Relaxed crystal structures

HoCuSb2 (P4/nmm), relaxed in r2SCAN:
{"group": "P4/nmm", "origin": 2, "cell": {"a": 4.261, "c": 9.914}, "sites": [["Ho", "2c", 0.25, 0.25, 0.2531], ["Cu", "2a", 0.75, 0.25, 0], ["Sb", "2b", 0.75, 0.25, 0.5], ["Sb", "2c", 0.25, 0.25, 0.8411]]}

Ni2CuSb (Fm-3m), relaxed in r2SCAN:
{"group": "Fm-3m", "cell": {"a": 5.925}, "sites": [["Sb", "4a", 0, 0, 0], ["Cu", "4b", 0.5, 0.5, 0.5], ["Ni", "8c", 0.25, 0.25, 0.25]]}

ScRh2Cu (Fm-3m), relaxed in r2SCAN:
{"group": "Fm-3m", "cell": {"a": 6.136}, "sites": [["Sc", "4a", 0, 0, 0], ["Cu", "4b", 0.5, 0.5, 0.5], ["Rh", "8c", 0.25, 0.25, 0.25]]}

ScPt2Cu (Fm-3m), relaxed in r2SCAN:
{"group": "Fm-3m", "cell": {"a": 6.265}, "sites": [["Sc", "4a", 0, 0, 0], ["Cu", "4b", 0.5, 0.5, 0.5], ["Pt", "8c", 0.25, 0.25, 0.25]]}

Rh2CuPb (Fm-3m), relaxed in r2SCAN:
{"group": "Fm-3m", "cell": {"a": 6.264}, "sites": [["Pb", "4a", 0, 0, 0], ["Cu", "4b", 0.5, 0.5, 0.5], ["Rh", "8c", 0.25, 0.25, 0.25]]}

Rh2CuIn (Fm-3m), relaxed in r2SCAN:
{"group": "Fm-3m", "cell": {"a": 6.167}, "sites": [["In", "4a", 0, 0, 0], ["Cu", "4b", 0.5, 0.5, 0.5], ["Rh", "8c", 0.25, 0.25, 0.25]]}

PdPt2Cu (P4/mmm), relaxed in r2SCAN:
{"group": "P4/mmm", "cell": {"a": 3.849, "c": 3.864}, "sites": [["Pd", "1a", 0, 0, 0], ["Cu", "1c", 0.5, 0.5, 0], ["Pt", "2e", 0, 0.5, 0.5]]}

Pd2PtCu (P4/mmm), relaxed in r2SCAN:
{"group": "P4/mmm", "cell": {"a": 3.854, "c": 3.83}, "sites": [["Cu", "1a", 0, 0, 0], ["Pt", "1c", 0.5, 0.5, 0], ["Pd", "2e", 0, 0.5, 0.5]]}

Pd2PtCu (Cmmm), relaxed in r2SCAN:
{"group": "Cmmm", "cell": {"a": 5.396, "b": 7.741, "c": 2.731}, "sites": [["Cu", "2a", 0, 0, 0], ["Pt", "2b", 0.5, 0, 0], ["Pd", "4f", 0.25, 0.25, 0.5]]}

Pd2PtCu (Cmmm), relaxed in PBEsol:
{"group": "Cmmm", "cell": {"a": 5.368, "b": 7.68, "c": 2.709}, "sites": [["Cu", "2a", 0, 0, 0], ["Pt", "2b", 0.5, 0, 0], ["Pd", "4f", 0.25, 0.25, 0.5]]}

Pd2PtCu (Imma), relaxed in r2SCAN:
{"group": "Imma", "cell": {"a": 7.684, "b": 5.484, "c": 5.413}, "sites": [["Cu", "4a", 0, 0, 0], ["Pd", "4b", 0, 0, 0.5], ["Pt", "4c", 0.25, 0.25, 0.25], ["Pd", "4d", 0.25, 0.25, 0.75]]}

Pd2PtCu (P42/mmc), relaxed in r2SCAN:
{"group": "P4_2/mmc", "cell": {"a": 5.451, "c": 7.688}, "sites": [["Cu", "2a", 0, 0, 0], ["Cu", "2d", 0, 0.5, 0.5], ["Pt", "2b", 0.5, 0.5, 0], ["Pt", "2c", 0, 0.5, 0], ["Pd", "8n", 0.246, 0.246, 0.25]]}
